Relaxed crystal structures

EuCu3O4 (Pm-3n), relaxed in r2SCAN:
{"group": "Pm-3n", "cell": {"a": 5.646}, "sites": [["Eu", "2a", 0, 0, 0], ["Cu", "6c", 0.25, 0, 0.5], ["O", "8e", 0.25, 0.25, 0.25]]}

CuGeO3 (Pmma), relaxed in r2SCAN:
{"group": "Pmma", "cell": {"a": 8.505, "b": 2.949, "c": 4.845}, "sites": [["Cu", "2d", 0, 0.5, 0.5], ["Ge", "2e", 0.25, 0, 0.0793], ["O", "2f", 0.25, 0.5, 0.8742], ["O", "4i", 0.0818, 0, 0.2864]]}

Cu3V2O8 (P-1), relaxed in r2SCAN:
{"group": "P-1", "cell": {"a": 5.078, "b": 5.416, "c": 6.501, "alpha": 69.47, "beta": 87.89, "gamma": 68.83}, "sites": [["Cu", "1a", 0, 0, 0], ["Cu", "2i", 0.2638, 0.1874, 0.3289], ["V", "2i", 0.3667, 0.3421, 0.7852], ["O", "2i", 0.8627, 0.3304, 0.3481], ["O", "2i", 0.3105, 0.6444, 0.1671], ["O", "2i", 0.2282, 0.1975, 0.0325], ["O", "2i", 0.3796, 0.1395, 0.6222]]}

Cu7O8 (Immm), relaxed in r2SCAN:
{"group": "Immm", "cell": {"a": 6.135, "b": 6.619, "c": 8.985}, "sites": [["Cu", "2a", 0, 0, 0], ["Cu", "2b", 0, 0.5, 0.5], ["Cu", "2c", 0.5, 0.5, 0], ["Cu", "8k", 0.25, 0.25, 0.25], ["O", "8l", 0, 0.2019, 0.3597], ["O", "8m", 0.235, 0, 0.1417]]}

Cu3O4 (Fm-3m), relaxed in r2SCAN:
{"group": "Fm-3m", "cell": {"a": 8.88}, "sites": [["Cu", "24d", 0, 0.25, 0.25], ["O", "32f", 0.1433, 0.1433, 0.1433]]}

Cu7O8 (R-3m), relaxed in r2SCAN:
{"group": "R-3m", "cell": {"a": 6.509, "c": 14.904}, "sites": [["Cu", "3a", 0, 0, 0], ["Cu", "9e", 0.5, 0, 0], ["Cu", "9d", 0.5, 0, 0.5], ["O", "6c", 0, 0, 0.1336], ["O", "18h", 0.8065, 0.1935, 0.0425]]}

Cu9O8 (P-1), relaxed in r2SCAN:
{"group": "P-1", "cell": {"a": 2.889, "b": 5.748, "c": 12.269, "alpha": 89.23, "beta": 87.86, "gamma": 89.88}, "sites": [["Cu", "1a", 0, 0, 0], ["Cu", "2i", 0.0121, 0.8567, 0.1894], ["Cu", "2i", 0.0254, 0.6165, 0.3941], ["Cu", "2i", 0.4313, 0.8822, 0.6008], ["Cu", "2i", 0.4984, 0.6466, 0.8198], ["O", "2i", 0.0071, 0.4582, 0.7648], ["O", "2i", 0.0077, 0.1576, 0.127], ["O", "2i", 0.0628, 0.3079, 0.4509], ["O", "2i", 0.0818, 0.9313, 0.3465]]}

Cu9O8 (P2/m), relaxed in r2SCAN:
{"group": "P2/m", "cell": {"a": 7.711, "b": 2.876, "c": 9.739, "beta": 104.93}, "sites": [["Cu", "1c", 0, 0, 0.5], ["Cu", "2m", 0.2144, 0, 0.2997], ["Cu", "2m", 0.4056, 0, 0.103], ["Cu", "2n", 0.1767, 0.5, 0.8115], ["Cu", "2n", 0.3958, 0.5, 0.6096], ["O", "2m", 0.3273, 0, 0.9075], ["O", "2m", 0.0296, 0, 0.71], ["O", "2m", 0.5495, 0, 0.7039], ["O", "2m", 0.2495, 0, 0.5137]]}

Ag2Cu7O8 (P2/m), relaxed in r2SCAN:
{"group": "P2/m", "cell": {"a": 6.046, "b": 2.851, "c": 12.821, "beta": 96.28}, "sites": [["Ag", "2m", 0.1792, 0, 0.8164], ["Cu", "1a", 0, 0, 0], ["Cu", "2m", 0.3899, 0, 0.5983], ["Cu", "2n", 0.109, 0.5, 0.4085], ["Cu", "2n", 0.3308, 0.5, 0.191], ["O", "2m", 0.0889, 0, 0.6261], ["O", "2m", 0.1533, 0, 0.1291], ["O", "2m", 0.3146, 0, 0.445], ["O", "2m", 0.4919, 0, 0.7463]]}

Cu9O8 (Pmmm), relaxed in r2SCAN:
{"group": "Pmmm", "cell": {"a": 12.154, "b": 5.262, "c": 2.899}, "sites": [["Cu", "2m", 0, 0.2668, 0], ["Cu", "2j", 0.1586, 0, 0.5], ["Cu", "2j", 0.3835, 0, 0.5], ["Cu", "2k", 0.2629, 0.5, 0], ["Cu", "1f", 0.5, 0.5, 0], ["O", "4y", 0.1517, 0.2427, 0], ["O", "4y", 0.3823, 0.2494, 0]]}

Cu9O8 (Cmmm), relaxed in r2SCAN:
{"group": "Cmmm", "cell": {"a": 24.254, "b": 5.279, "c": 2.895}, "sites": [["Cu", "2a", 0, 0, 0], ["Cu", "4g", 0.1184, 0, 0], ["Cu", "4h", 0.4416, 0, 0.5], ["Cu", "4h", 0.3302, 0, 0.5], ["Cu", "4e", 0.25, 0.25, 0], ["O", "8p", 0.0586, 0.2494, 0], ["O", "8p", 0.1738, 0.2573, 0]]}

Ag2Cu7O8 (Pmmm), relaxed in r2SCAN:
{"group": "Pmmm", "cell": {"a": 12.641, "b": 5.322, "c": 2.889}, "sites": [["Ag", "2m", 0, 0.2556, 0], ["Cu", "2j", 0.1773, 0, 0.5], ["Cu", "2j", 0.39, 0, 0.5], ["Cu", "2k", 0.2733, 0.5, 0], ["Cu", "1f", 0.5, 0.5, 0], ["O", "4y", 0.168, 0.2413, 0], ["O", "4y", 0.3872, 0.2506, 0]]}

Ag2Cu7O8 (C2/m), relaxed in r2SCAN:
{"group": "C2/m", "cell": {"a": 25.284, "b": 5.316, "c": 2.896, "beta": 92.8}, "sites": [["Ag", "4e", 0.25, 0.25, 0], ["Cu", "2a", 0, 0, 0], ["Cu", "4i", 0.1133, 0, 0.9488], ["Cu", "4i", 0.3379, 0, 0.5368], ["Cu", "4i", 0.4447, 0, 0.5438], ["O", "8j", 0.0559, 0.25, 0.9566], ["O", "8j", 0.1655, 0.2601, 0.9673]]}

Ag2Cu7O8 (Cmm2), relaxed in r2SCAN:
{"group": "Cmm2", "cell": {"a": 5.318, "b": 25.182, "c": 2.896}, "sites": [["Ag", "4c", 0.25, 0.25, 0], ["Cu", "2a", 0, 0, 0.1701], ["Cu", "4e", 0, 0.1136, 0.0777], ["Cu", "4e", 0, 0.338, 0.4999], ["Cu", "4e", 0, 0.4443, 0.6537], ["O", "8f", 0.2399, 0.3348, 0.9981], ["O", "8f", 0.25, 0.0566, 0.1529]]}
